Relaxed structures from a DFT study of interstitial B at the 1/2⟨110⟩ 60° dislocation in Rh (Fm-3m)

They can include metastable forms and reference structures, such as a clean host or a free molecule. Learned potentials proposed many of the starting structures, and made any amorphous part.

The defect in the dipole's cell (BRh630), relaxed in PBEsol with the first 417 atoms held:
631
Lattice="40.6923 0 -0.6684 1.2043 26.2167 0.6924 0 0 8.0214" pbc="T T T"
Rh 39.639 9.877 -0.299
Rh 29.058 0.848 -0.168
Rh 25.884 3.016 -0.175
Rh 22.783 5.244 -0.15
Rh 38.204 7.618 -0.202
Rh 35.098 9.699 -0.171
Rh 36.579 11.949 -0.233
Rh 33.527 14.043 -0.163
Rh 33.828 0.95 -0.06
Rh 30.61 3.037 -0.112
Rh 35.337 3.162 -0.056
Rh 27.461 5.187 -0.125
Rh 32.133 5.243 -0.098
Rh 36.815 5.379 -0.078
Rh 24.398 7.395 -0.107
Rh 29.011 7.377 -0.102
Rh 19.806 7.525 -0.113
Rh 33.62 7.463 -0.122
Rh 25.966 9.565 -0.075
Rh 30.534 9.587 -0.102
Rh 32.038 11.811 -0.119
Rh 38.6 1.124 0.007
Rh 40.088 3.338 0.003
Rh 2.021 7.829 0.24
Rh 33.509 24.956 0.602
Rh 0.868 5.543 0.703
Rh 35.343 20.712 0.672
Rh 36.815 22.917 0.705
Rh 38.303 25.131 0.701
Rh 2.701 1.299 0.774
Rh 40.088 20.876 0.786
Rh 41.566 23.092 0.764
Rh 7.524 1.367 0.937
Rh 4.237 3.482 0.891
Rh 40.325 14.306 0.942
Rh 38.699 18.637 0.91
Rh 12.33 1.321 1.006
Rh 9.119 3.534 1.036
Rh 40.47 7.722 1.049
Rh 38.845 12.043 1.031
Rh 37.264 16.377 1.008
Rh 13.991 3.427 1.091
Rh 5.761 5.64 1.101
Rh 37.373 9.78 1.11
Rh 35.793 14.118 1.095
Rh 34.191 18.426 1.138
Rh 31.446 0.884 1.229
Rh 28.246 3.013 1.191
Rh 25.124 5.201 1.198
Rh 29.797 5.202 1.227
Rh 20.435 5.313 1.179
Rh 34.471 5.305 1.249
Rh 15.682 5.508 1.171
Rh 10.679 5.668 1.161
Rh 22.096 7.448 1.227
Rh 26.704 7.371 1.234
Rh 31.317 7.41 1.23
Rh 35.918 7.533 1.186
Rh 17.535 7.624 1.223
Rh 13.092 7.872 1.235
Rh 32.817 9.634 1.207
Rh 34.31 11.87 1.167
Rh 31.266 13.992 1.238
Rh 32.747 16.215 1.195
Rh 36.211 1.033 1.312
Rh 32.972 3.09 1.255
Rh 37.709 3.246 1.306
Rh 39.172 5.462 1.281
Rh 8.712 7.89 1.279
Rh 28.251 9.561 1.252
Rh 14.644 9.988 1.295
Rh 10.167 10.113 1.344
Rh 29.769 11.771 1.255
Rh 4.257 7.856 1.431
Rh 5.706 10.07 1.444
Rh 7.198 12.293 1.428
Rh 11.697 12.292 1.371
Rh 8.709 14.504 1.432
Rh 2.382 25.305 1.436
Rh 2.685 12.212 1.54
Rh 4.172 14.444 1.496
Rh 1.112 16.556 1.548
Rh 5.676 16.668 1.478
Rh 10.244 16.691 1.451
Rh 2.59 18.792 1.498
Rh 7.199 18.879 1.478
Rh 4.077 21.012 1.474
Rh 8.749 21.069 1.501
Rh 5.6 23.218 1.488
Rh 7.151 25.407 1.544
Rh 1.209 9.975 1.613
Rh 10.326 23.24 1.551
Rh 11.919 25.398 1.622
Rh 32.883 20.661 1.745
Rh 34.413 22.821 1.972
Rh 35.906 25.035 1.999
Rh 0.304 1.219 2.051
Rh 1.797 3.434 2.077
Rh 37.731 20.793 2.1
Rh 39.194 23.009 2.075
Rh 40.692 25.222 2.07
Rh 5.11 1.342 2.204
Rh 40.986 18.722 2.196
Rh 9.931 1.367 2.315
Rh 6.673 3.512 2.323
Rh 3.327 5.594 2.303
Rh 41.111 12.137 2.288
Rh 39.531 16.474 2.272
Rh 36.434 18.532 2.334
Rh 11.568 3.517 2.406
Rh 39.639 9.877 2.374
Rh 36.579 11.949 2.441
Rh 38.059 14.212 2.351
Rh 35.003 16.28 2.438
Rh 29.058 0.848 2.506
Rh 25.884 3.016 2.499
Rh 22.783 5.244 2.524
Rh 27.461 5.187 2.549
Rh 18.073 5.403 2.511
Rh 13.223 5.612 2.504
Rh 8.193 5.663 2.482
Rh 38.204 7.618 2.472
Rh 35.098 9.699 2.502
Rh 33.527 14.043 2.511
Rh 33.828 0.95 2.613
Rh 30.61 3.037 2.562
Rh 35.337 3.162 2.617
Rh 32.133 5.243 2.576
Rh 36.815 5.379 2.596
Rh 24.398 7.395 2.567
Rh 29.011 7.377 2.572
Rh 19.806 7.525 2.561
Rh 33.62 7.463 2.552
Rh 15.296 7.746 2.563
Rh 10.905 7.923 2.589
Rh 25.966 9.565 2.599
Rh 30.534 9.587 2.572
Rh 16.886 9.868 2.619
Rh 32.038 11.811 2.554
Rh 38.6 1.124 2.681
Rh 40.088 3.338 2.677
Rh 6.492 7.859 2.666
Rh 7.936 10.096 2.723
Rh 12.404 10.082 2.652
Rh 13.949 12.223 2.691
Rh 9.446 12.31 2.731
Rh 4.946 12.263 2.812
Rh 6.442 14.485 2.795
Rh 10.978 14.492 2.751
Rh 3.393 16.621 2.843
Rh 7.96 16.694 2.798
Rh 4.893 18.845 2.82
Rh 9.506 18.885 2.816
Rh 1.739 20.95 2.801
Rh 6.413 21.054 2.822
Rh 3.238 23.165 2.794
Rh 4.764 25.371 2.82
Rh 2.021 7.829 2.913
Rh 3.464 10.04 2.855
Rh 1.901 14.385 2.884
Rh 11.086 21.055 2.852
Rh 7.963 23.243 2.859
Rh 9.538 25.418 2.928
Rh 35.343 20.712 3.346
Rh 33.509 24.956 3.276
Rh 2.701 1.299 3.447
Rh 0.868 5.543 3.376
Rh 36.815 22.917 3.379
Rh 41.566 23.092 3.438
Rh 38.303 25.131 3.375
Rh 40.088 20.876 3.459
Rh 7.524 1.367 3.611
Rh 4.237 3.482 3.565
Rh 40.325 14.306 3.616
Rh 38.699 18.637 3.584
Rh 12.33 1.321 3.679
Rh 9.119 3.534 3.71
Rh 40.47 7.722 3.722
Rh 38.845 12.043 3.705
Rh 37.264 16.377 3.682
Rh 13.991 3.427 3.765
Rh 15.682 5.508 3.845
Rh 5.761 5.64 3.775
Rh 10.679 5.668 3.835
Rh 37.373 9.78 3.784
Rh 34.31 11.87 3.84
Rh 35.793 14.118 3.769
Rh 34.191 18.426 3.811
Rh 31.446 0.884 3.903
Rh 28.247 3.013 3.864
Rh 32.972 3.09 3.929
Rh 25.124 5.201 3.871
Rh 29.797 5.202 3.901
Rh 20.435 5.313 3.852
Rh 34.471 5.305 3.923
Rh 22.096 7.448 3.901
Rh 26.704 7.371 3.908
Rh 31.317 7.41 3.904
Rh 35.918 7.533 3.86
Rh 17.535 7.624 3.897
Rh 13.092 7.872 3.909
Rh 28.251 9.561 3.926
Rh 32.817 9.634 3.881
Rh 29.769 11.771 3.929
Rh 31.266 13.992 3.912
Rh 32.747 16.215 3.869
Rh 36.211 1.033 3.985
Rh 37.709 3.246 3.98
Rh 39.172 5.462 3.955
Rh 8.712 7.89 3.953
Rh 14.644 9.988 3.969
Rh 10.167 10.113 4.018
Rh 11.697 12.292 4.044
Rh 4.257 7.856 4.105
Rh 5.706 10.07 4.117
Rh 7.198 12.293 4.102
Rh 8.709 14.504 4.106
Rh 10.244 16.691 4.125
Rh 4.077 21.012 4.148
Rh 2.382 25.305 4.11
Rh 2.685 12.212 4.213
Rh 4.172 14.444 4.17
Rh 1.112 16.556 4.222
Rh 5.676 16.668 4.152
Rh 2.59 18.792 4.172
Rh 7.199 18.879 4.152
Rh 8.749 21.069 4.175
Rh 5.6 23.218 4.161
Rh 10.326 23.24 4.225
Rh 7.151 25.407 4.217
Rh 1.209 9.975 4.286
Rh 11.919 25.398 4.295
Rh 32.883 20.661 4.419
Rh 34.413 22.821 4.646
Rh 0.304 1.219 4.725
Rh 39.194 23.009 4.749
Rh 35.906 25.035 4.672
Rh 40.692 25.222 4.744
Rh 1.797 3.434 4.751
Rh 37.731 20.793 4.774
Rh 5.11 1.342 4.877
Rh 39.531 16.474 4.946
Rh 40.986 18.722 4.87
Rh 9.931 1.367 4.989
Rh 6.672 3.512 4.996
Rh 3.327 5.594 4.977
Rh 39.639 9.877 5.048
Rh 41.111 12.137 4.962
Rh 38.059 14.212 5.025
Rh 36.434 18.532 5.008
Rh 11.568 3.517 5.079
Rh 38.204 7.618 5.146
Rh 36.579 11.949 5.114
Rh 35.003 16.28 5.112
Rh 29.058 0.848 5.18
Rh 25.884 3.016 5.173
Rh 30.61 3.037 5.236
Rh 22.783 5.244 5.198
Rh 27.461 5.187 5.223
Rh 32.133 5.243 5.25
Rh 18.073 5.403 5.184
Rh 13.223 5.612 5.177
Rh 8.193 5.663 5.156
Rh 24.398 7.395 5.241
Rh 29.011 7.377 5.246
Rh 19.806 7.525 5.234
Rh 33.62 7.463 5.226
Rh 15.296 7.746 5.237
Rh 30.534 9.587 5.246
Rh 35.098 9.699 5.176
Rh 32.038 11.811 5.228
Rh 33.527 14.043 5.185
Rh 33.828 0.95 5.287
Rh 35.337 3.162 5.291
Rh 40.088 3.338 5.35
Rh 36.815 5.379 5.27
Rh 6.492 7.859 5.34
Rh 10.905 7.923 5.263
Rh 25.966 9.565 5.272
Rh 16.886 9.868 5.293
Rh 12.404 10.082 5.325
Rh 38.6 1.124 5.354
Rh 7.936 10.096 5.397
Rh 13.949 12.223 5.365
Rh 9.446 12.31 5.404
Rh 10.978 14.492 5.425
Rh 3.464 10.04 5.529
Rh 4.946 12.263 5.486
Rh 6.442 14.485 5.469
Rh 3.393 16.621 5.517
Rh 7.96 16.694 5.472
Rh 4.893 18.845 5.494
Rh 9.506 18.885 5.49
Rh 1.739 20.95 5.475
Rh 6.413 21.054 5.496
Rh 11.086 21.055 5.526
Rh 3.238 23.165 5.468
Rh 7.963 23.243 5.533
Rh 4.764 25.371 5.494
Rh 2.021 7.829 5.587
Rh 1.901 14.385 5.557
Rh 9.538 25.418 5.602
Rh 33.509 24.956 5.95
Rh 0.868 5.543 6.05
Rh 35.343 20.712 6.02
Rh 38.303 25.131 6.049
Rh 2.701 1.299 6.121
Rh 40.088 20.876 6.133
Rh 36.815 22.917 6.052
Rh 41.566 23.092 6.112
Rh 4.237 3.482 6.239
Rh 7.524 1.367 6.284
Rh 40.325 14.306 6.29
Rh 38.699 18.637 6.258
Rh 12.33 1.321 6.353
Rh 13.991 3.427 6.438
Rh 9.119 3.534 6.383
Rh 5.761 5.64 6.449
Rh 40.47 7.722 6.396
Rh 38.845 12.043 6.378
Rh 35.793 14.118 6.442
Rh 37.264 16.377 6.356
Rh 28.247 3.013 6.538
Rh 25.124 5.201 6.545
Rh 20.435 5.313 6.526
Rh 15.682 5.508 6.518
Rh 10.679 5.668 6.509
Rh 35.918 7.533 6.533
Rh 37.373 9.78 6.457
Rh 34.31 11.87 6.514
Rh 32.747 16.215 6.543
Rh 34.191 18.426 6.485
Rh 31.446 0.884 6.576
Rh 32.972 3.09 6.603
Rh 29.797 5.202 6.575
Rh 34.471 5.305 6.596
Rh 39.172 5.462 6.629
Rh 22.096 7.448 6.574
Rh 26.704 7.371 6.581
Rh 31.317 7.41 6.577
Rh 17.535 7.624 6.571
Rh 8.712 7.89 6.627
Rh 13.092 7.872 6.583
Rh 28.251 9.561 6.599
Rh 32.817 9.634 6.554
Rh 14.644 9.988 6.643
Rh 29.769 11.771 6.602
Rh 31.266 13.992 6.585
Rh 36.211 1.033 6.659
Rh 37.709 3.246 6.654
Rh 10.167 10.113 6.691
Rh 11.697 12.292 6.718
Rh 4.257 7.856 6.778
Rh 5.706 10.071 6.791
Rh 7.198 12.293 6.775
Rh 4.172 14.444 6.843
Rh 8.709 14.504 6.78
Rh 5.676 16.668 6.826
Rh 10.244 16.691 6.799
Rh 2.59 18.792 6.846
Rh 7.199 18.879 6.826
Rh 4.077 21.012 6.821
Rh 8.749 21.069 6.848
Rh 5.6 23.218 6.835
Rh 2.382 25.305 6.784
Rh 2.685 12.212 6.887
Rh 1.112 16.556 6.895
Rh 10.326 23.24 6.898
Rh 7.151 25.407 6.891
Rh 1.209 9.975 6.96
Rh 11.919 25.398 6.969
Rh 32.883 20.661 7.092
Rh 34.413 22.821 7.319
Rh 35.906 25.035 7.346
Rh 0.304 1.219 7.398
Rh 1.797 3.434 7.424
Rh 37.731 20.793 7.447
Rh 39.194 23.009 7.422
Rh 40.692 25.222 7.417
Rh 40.986 18.722 7.544
Rh 5.11 1.342 7.551
Rh 41.111 12.137 7.635
Rh 39.531 16.474 7.62
Rh 9.931 1.367 7.662
Rh 6.672 3.512 7.67
Rh 3.327 5.594 7.651
Rh 38.059 14.212 7.698
Rh 36.434 18.532 7.681
Rh 11.568 3.517 7.753
Rh 8.193 5.663 7.829
Rh 35.003 16.28 7.785
Rh 18.073 5.403 7.858
Rh 13.223 5.612 7.851
Rh 15.296 7.746 7.911
Rh 10.905 7.924 7.936
Rh 6.492 7.859 8.014
Rh 16.886 9.868 7.967
Rh 12.404 10.082 7.999
Rh 13.949 12.223 8.038
Rh 7.936 10.096 8.07
Rh 9.446 12.31 8.078
Rh 6.442 14.485 8.143
Rh 10.978 14.492 8.1
Rh 7.96 16.694 8.146
Rh 1.739 20.95 8.149
Rh 3.238 23.165 8.142
Rh 3.464 10.04 8.202
Rh 4.946 12.263 8.16
Rh 1.901 14.385 8.232
Rh 3.393 16.621 8.191
Rh 4.893 18.845 8.168
Rh 9.506 18.885 8.164
Rh 6.413 21.054 8.171
Rh 11.086 21.055 8.2
Rh 7.963 23.243 8.207
Rh 4.764 25.371 8.168
Rh 9.538 25.418 8.276
Rh 19.524 1.008 -0.281
Rh 24.291 0.859 -0.245
Rh 21.157 3.113 -0.209
Rh 21.405 9.664 -0.067
Rh 27.503 11.75 -0.057
Rh 29.015 13.961 -0.053
Rh 22.964 11.806 -0.027
Rh 24.516 13.952 0.004
Rh 26.043 16.141 0.029
Rh 23.204 18.28 0.118
Rh 27.504 18.368 0.093
B 21.922 19.802 0.186
Rh 25.606 20.59 0.213
Rh 30.456 20.616 0.276
Rh 27.125 22.737 0.346
Rh 22.218 22.815 0.288
Rh 23.887 24.93 0.374
Rh 28.699 24.898 0.442
Rh 31.978 22.775 0.485
Rh 17.128 1.122 1.042
Rh 26.678 0.844 1.123
Rh 21.91 0.913 1.072
Rh 23.522 3.05 1.142
Rh 18.781 3.206 1.115
Rh 23.683 9.598 1.267
Rh 19.138 9.754 1.275
Rh 25.235 11.758 1.297
Rh 20.699 11.89 1.32
Rh 16.197 12.116 1.341
Rh 26.766 13.943 1.317
Rh 28.276 16.158 1.323
Rh 22.261 14.018 1.36
Rh 17.761 14.248 1.383
Rh 13.245 14.441 1.403
Rh 23.809 16.141 1.411
Rh 19.318 16.376 1.422
Rh 14.8 16.587 1.443
Rh 29.725 18.393 1.379
Rh 25.319 18.334 1.476
Rh 20.892 18.494 1.516
Rh 16.387 18.728 1.494
Rh 11.808 18.859 1.483
Rh 13.417 21.013 1.529
Rh 28.044 20.596 1.57
Rh 23.129 20.682 1.623
Rh 18.061 20.851 1.573
Rh 19.8 22.974 1.635
Rh 15.046 23.145 1.588
Rh 24.703 22.761 1.653
Rh 29.554 22.751 1.731
Rh 26.298 24.902 1.741
Rh 21.48 25.027 1.688
Rh 16.682 25.253 1.66
Rh 31.106 24.916 1.847
Rh 24.293 0.86 2.43
Rh 19.523 1.009 2.393
Rh 14.73 1.231 2.363
Rh 16.391 3.317 2.44
Rh 21.157 3.114 2.464
Rh 21.406 9.664 2.607
Rh 27.503 11.749 2.616
Rh 22.965 11.805 2.647
Rh 29.015 13.961 2.62
Rh 30.507 16.183 2.605
Rh 31.958 18.398 2.616
Rh 18.445 11.999 2.666
Rh 24.517 13.951 2.68
Rh 20.01 14.133 2.708
Rh 15.508 14.359 2.73
Rh 26.052 16.134 2.703
Rh 21.563 16.26 2.749
Rh 17.068 16.495 2.775
Rh 12.525 16.654 2.783
Rh 23.123 18.362 2.823
Rh 27.511 18.364 2.768
Rh 18.663 18.633 2.827
Rh 14.104 18.807 2.825
Rh 25.604 20.592 2.891
Rh 30.463 20.616 2.95
Rh 20.508 20.77 2.894
Rh 15.749 20.945 2.881
Rh 17.414 23.061 2.943
Rh 12.683 23.208 2.909
Rh 27.121 22.734 3.023
Rh 22.23 22.831 2.959
Rh 23.892 24.931 3.049
Rh 19.072 25.152 3.014
Rh 14.298 25.341 2.98
Rh 28.696 24.896 3.116
Rh 31.981 22.776 3.159
Rh 21.911 0.914 3.746
Rh 17.125 1.128 3.715
Rh 26.673 0.84 3.797
Rh 23.522 3.05 3.816
Rh 18.781 3.207 3.789
Rh 23.684 9.597 3.94
Rh 19.139 9.756 3.949
Rh 25.236 11.756 3.971
Rh 20.7 11.893 3.993
Rh 16.197 12.117 4.014
Rh 26.768 13.941 3.991
Rh 22.259 14.027 4.032
Rh 28.279 16.157 3.998
Rh 17.762 14.252 4.056
Rh 13.246 14.442 4.076
Rh 23.811 16.159 4.066
Rh 19.321 16.387 4.102
Rh 14.801 16.588 4.116
Rh 25.313 18.339 4.127
Rh 29.73 18.394 4.052
Rh 20.911 18.524 4.161
Rh 16.395 18.727 4.164
Rh 11.807 18.859 4.157
Rh 22.946 20.622 4.219
Rh 28.05 20.594 4.241
Rh 18.118 20.857 4.219
Rh 13.41 21.013 4.202
Rh 24.652 22.723 4.326
Rh 19.81 22.957 4.287
Rh 15.042 23.145 4.262
Rh 16.681 25.255 4.334
Rh 29.555 22.751 4.404
Rh 26.284 24.889 4.412
Rh 21.488 25.024 4.363
Rh 31.107 24.916 4.521
Rh 14.729 1.231 5.038
Rh 24.292 0.86 5.103
Rh 19.524 1.009 5.066
Rh 21.157 3.114 5.138
Rh 16.391 3.317 5.116
Rh 21.406 9.665 5.281
Rh 27.503 11.75 5.291
Rh 22.965 11.806 5.319
Rh 18.445 11.999 5.34
Rh 24.517 13.952 5.348
Rh 29.015 13.961 5.295
Rh 30.507 16.183 5.28
Rh 31.958 18.398 5.292
Rh 20.009 14.134 5.381
Rh 15.508 14.359 5.403
Rh 26.051 16.135 5.372
Rh 21.562 16.26 5.426
Rh 17.067 16.495 5.447
Rh 27.511 18.365 5.436
Rh 12.525 16.654 5.456
Rh 23.127 18.354 5.462
Rh 18.666 18.632 5.505
Rh 14.104 18.807 5.497
Rh 15.752 20.945 5.543
Rh 25.622 20.587 5.556
Rh 30.463 20.616 5.624
Rh 20.508 20.764 5.558
Rh 22.225 22.829 5.641
Rh 17.414 23.061 5.609
Rh 12.683 23.208 5.584
Rh 27.127 22.735 5.693
Rh 23.889 24.931 5.722
Rh 19.07 25.155 5.681
Rh 14.297 25.341 5.654
Rh 31.981 22.776 5.833
Rh 28.698 24.897 5.789
Rh 21.91 0.913 6.419
Rh 17.128 1.123 6.388
Rh 26.677 0.844 6.47
Rh 23.522 3.05 6.49
Rh 18.781 3.206 6.463
Rh 23.684 9.598 6.614
Rh 19.139 9.754 6.622
Rh 25.235 11.759 6.645
Rh 20.699 11.891 6.666
Rh 16.196 12.116 6.688
Rh 26.766 13.944 6.665
Rh 22.261 14.02 6.702
Rh 17.76 14.249 6.73
Rh 13.245 14.441 6.75
Rh 23.812 16.14 6.725
Rh 28.275 16.159 6.673
Rh 29.725 18.394 6.727
Rh 19.317 16.376 6.781
Rh 14.8 16.587 6.789
Rh 25.323 18.331 6.781
Rh 20.9 18.489 6.806
Rh 16.388 18.728 6.834
Rh 11.808 18.859 6.831
Rh 23.145 20.675 6.817
Rh 28.047 20.596 6.916
Rh 18.07 20.848 6.867
Rh 13.418 21.012 6.875
Rh 19.804 22.977 6.936
Rh 15.046 23.145 6.936
Rh 24.701 22.759 7.007
Rh 21.483 25.026 7.039
Rh 16.681 25.253 7.008
Rh 29.555 22.752 7.077
Rh 26.296 24.901 7.086
Rh 31.107 24.916 7.195
Rh 14.729 1.23 7.711
Rh 16.391 3.316 7.789
Rh 18.444 11.996 8.013
Rh 30.507 16.183 7.953
Rh 31.957 18.398 7.965
Rh 20.009 14.125 8.055
Rh 15.506 14.357 8.077
Rh 21.565 16.228 8.097
Rh 17.063 16.493 8.122
Rh 12.525 16.653 8.13
Rh 18.643 18.625 8.175
Rh 14.104 18.806 8.172
Rh 15.747 20.944 8.222
Rh 20.275 20.854 8.246
Rh 17.417 23.056 8.285
Rh 12.684 23.208 8.257
Rh 14.297 25.341 8.328
Rh 19.071 25.151 8.358

The defect in the perfect supercell (BRh243), relaxed in PBEsol with the first 33 atoms held:
244
Lattice="20.8401 0 1.3369 11.5778 19.6482 1.3369 0 0 8.0214" pbc="T T T"
Rh 5.403 4.366 1.337
Rh 6.947 6.549 1.337
Rh 14.665 10.916 1.337
Rh 4.631 6.549 2.674
Rh 23.156 6.549 2.674
Rh 10.806 8.733 2.674
Rh 20.068 8.733 2.674
Rh 16.981 10.916 2.674
Rh 5.403 4.366 4.011
Rh 6.947 6.549 4.011
Rh 22.384 8.733 4.011
Rh 14.665 10.916 4.011
Rh 19.296 10.916 4.011
Rh 16.209 13.099 4.011
Rh 4.631 6.549 5.348
Rh 23.156 6.549 5.348
Rh 10.806 8.733 5.348
Rh 20.068 8.733 5.348
Rh 16.981 10.916 5.348
Rh 5.403 4.366 6.685
Rh 6.947 6.549 6.685
Rh 22.384 8.733 6.685
Rh 14.665 10.916 6.685
Rh 19.296 10.916 6.685
Rh 16.209 13.099 6.685
Rh 4.631 6.549 8.021
Rh 23.156 6.549 8.021
Rh 10.806 8.733 8.021
Rh 20.068 8.733 8.021
Rh 16.981 10.916 8.021
Rh 22.384 8.733 9.358
Rh 19.296 10.916 9.358
Rh 16.209 13.099 9.358
Rh 0.014 0.003 0.003
Rh 2.324 0 1.337
Rh 6.943 0.001 1.337
Rh 11.556 -0.001 1.349
Rh 3.861 2.184 1.337
Rh 8.488 2.185 1.337
Rh 13.116 2.206 1.349
Rh 17.768 2.206 1.333
Rh 10.032 4.369 1.337
Rh 14.663 4.382 1.34
Rh 11.576 6.554 1.337
Rh 16.209 6.556 1.337
Rh 8.491 8.729 1.337
Rh 13.12 8.736 1.336
Rh 10.036 10.911 1.337
Rh 11.58 13.097 1.336
Rh 13.125 15.28 1.336
Rh 16.262 0.08 1.421
Rh 0.012 0.003 2.674
Rh 4.632 0 2.674
Rh 9.252 0.002 2.675
Rh 13.874 0.015 2.691
Rh 18.549 0 2.677
Rh 1.549 2.184 2.674
Rh 6.175 2.184 2.674
Rh 10.797 2.189 2.676
Rh 15.429 2.208 2.678
Rh 20.076 2.19 2.676
Rh 3.089 4.367 2.674
Rh 7.717 4.367 2.674
Rh 12.344 4.378 2.675
Rh 16.984 4.377 2.676
Rh 21.615 4.369 2.674
Rh 9.262 6.549 2.674
Rh 13.891 6.559 2.674
Rh 18.526 6.554 2.674
Rh 6.175 8.729 2.674
Rh 15.437 8.736 2.674
Rh 24.699 8.73 2.674
Rh 7.721 10.906 2.674
Rh 12.35 10.916 2.674
Rh 21.609 10.912 2.674
Rh 26.243 10.909 2.674
Rh 9.268 13.088 2.674
Rh 13.895 13.098 2.674
Rh 18.523 13.098 2.674
Rh 23.15 13.09 2.675
Rh 27.789 13.083 2.676
Rh 10.814 15.276 2.675
Rh 15.438 15.281 2.674
Rh 20.063 15.28 2.674
Rh 24.684 15.259 2.669
Rh 29.336 15.261 2.683
Rh 12.361 17.463 2.674
Rh 16.98 17.465 2.673
Rh 21.597 17.463 2.677
Rh 30.896 17.467 2.684
Rh 26.187 17.386 2.757
Rh 2.323 0 4.011
Rh 6.94 0 4.011
Rh 11.562 0.004 4.012
Rh 3.861 2.184 4.011
Rh 8.486 2.185 4.011
Rh 13.113 2.198 4.012
Rh 17.757 2.19 4.011
Rh 10.032 4.37 4.011
Rh 14.663 4.38 4.011
Rh 19.299 4.37 4.011
Rh 11.575 6.557 4.011
Rh 16.208 6.556 4.011
Rh 20.841 6.551 4.011
Rh 8.492 8.729 4.011
Rh 13.12 8.737 4.011
Rh 17.753 8.735 4.011
Rh 10.037 10.909 4.011
Rh 23.926 10.912 4.011
Rh 11.58 13.095 4.011
Rh 20.837 13.096 4.011
Rh 25.468 13.088 4.013
Rh 13.126 15.28 4.01
Rh 17.75 15.282 4.011
Rh 22.375 15.276 4.013
Rh 27.023 15.257 4.014
Rh 14.672 17.465 4.011
Rh 19.289 17.465 4.011
Rh 23.903 17.465 4.015
Rh 28.577 17.452 4.025
Rh 0.015 0.003 5.345
Rh 4.631 0 5.349
Rh 9.251 0.002 5.347
Rh 13.875 0.013 5.333
Rh 18.549 0 5.343
Rh 1.549 2.185 5.348
Rh 6.174 2.184 5.348
Rh 10.798 2.189 5.347
Rh 15.429 2.209 5.345
Rh 20.077 2.189 5.346
Rh 3.089 4.367 5.348
Rh 7.717 4.367 5.348
Rh 12.344 4.377 5.348
Rh 16.984 4.377 5.346
Rh 21.615 4.369 5.348
Rh 9.262 6.549 5.348
Rh 13.891 6.559 5.348
Rh 18.526 6.554 5.348
Rh 6.175 8.729 5.348
Rh 15.437 8.736 5.348
Rh 24.7 8.73 5.348
Rh 7.721 10.906 5.348
Rh 12.35 10.916 5.348
Rh 21.611 10.915 5.348
Rh 26.244 10.909 5.348
Rh 9.268 13.088 5.346
Rh 13.895 13.098 5.348
Rh 18.523 13.098 5.347
Rh 23.153 13.095 5.347
Rh 27.789 13.085 5.347
Rh 10.814 15.276 5.346
Rh 15.437 15.281 5.348
Rh 20.063 15.281 5.348
Rh 24.695 15.275 5.347
Rh 29.34 15.267 5.347
Rh 12.36 17.463 5.347
Rh 16.98 17.465 5.348
Rh 21.6 17.462 5.348
Rh 26.247 17.47 5.347
Rh 30.89 17.462 5.347
Rh 27.784 19.644 5.348
Rh 16.265 0.079 6.601
Rh 2.321 0.001 6.685
Rh 6.943 0.001 6.685
Rh 11.556 -0.002 6.675
Rh 3.861 2.184 6.685
Rh 8.487 2.185 6.686
Rh 13.116 2.205 6.675
Rh 17.768 2.206 6.689
Rh 10.032 4.369 6.686
Rh 14.663 4.383 6.683
Rh 19.302 4.375 6.683
Rh 11.576 6.554 6.685
Rh 16.209 6.556 6.684
Rh 20.843 6.553 6.684
Rh 8.491 8.729 6.685
Rh 13.121 8.736 6.685
Rh 17.753 8.735 6.684
Rh 10.036 10.912 6.685
Rh 23.926 10.912 6.684
Rh 11.58 13.097 6.684
Rh 20.837 13.097 6.684
Rh 25.468 13.088 6.682
Rh 13.124 15.28 6.685
Rh 17.751 15.281 6.684
Rh 22.376 15.276 6.682
Rh 27.023 15.257 6.681
Rh 14.669 17.464 6.684
Rh 19.288 17.465 6.685
Rh 23.903 17.466 6.682
Rh 28.578 17.451 6.667
Rh 26.19 17.386 7.938
Rh 4.632 0.001 8.021
Rh 9.252 0.002 8.022
Rh 18.559 0.012 8.021
Rh 13.787 0.076 8.024
Rh 1.548 2.185 8.022
Rh 6.174 2.184 8.022
Rh 10.8 2.187 8.022
Rh 15.437 2.222 8.022
Rh 20.08 2.192 8.022
Rh 3.089 4.367 8.022
Rh 7.717 4.367 8.022
Rh 12.345 4.377 8.022
Rh 16.985 4.381 8.022
Rh 21.616 4.37 8.022
Rh 9.261 6.55 8.022
Rh 13.892 6.557 8.021
Rh 18.527 6.555 8.021
Rh 6.175 8.729 8.022
Rh 15.437 8.736 8.021
Rh 24.7 8.731 8.021
Rh 7.72 10.909 8.022
Rh 12.351 10.916 8.021
Rh 21.61 10.913 8.021
Rh 26.243 10.909 8.022
Rh 9.267 13.088 8.021
Rh 13.895 13.098 8.021
Rh 18.523 13.098 8.021
Rh 23.15 13.091 8.02
Rh 27.789 13.083 8.019
Rh 10.812 15.278 8.021
Rh 15.438 15.281 8.021
Rh 20.064 15.28 8.021
Rh 24.684 15.259 8.025
Rh 29.337 15.26 8.01
Rh 12.36 17.463 8.021
Rh 16.98 17.465 8.022
Rh 21.598 17.462 8.019
Rh 30.896 17.466 8.01
Rh 19.302 4.374 9.36
Rh 20.843 6.553 9.359
Rh 17.753 8.735 9.359
Rh 23.925 10.911 9.358
Rh 20.836 13.095 9.358
Rh 25.467 13.084 9.358
Rh 27.015 15.243 9.358
Rh 17.751 15.281 9.358
Rh 22.372 15.273 9.358
Rh 28.665 17.389 9.356
Rh 14.669 17.465 9.358
Rh 19.291 17.465 9.358
Rh 23.893 17.453 9.359
B 27.015 18.557 9.358
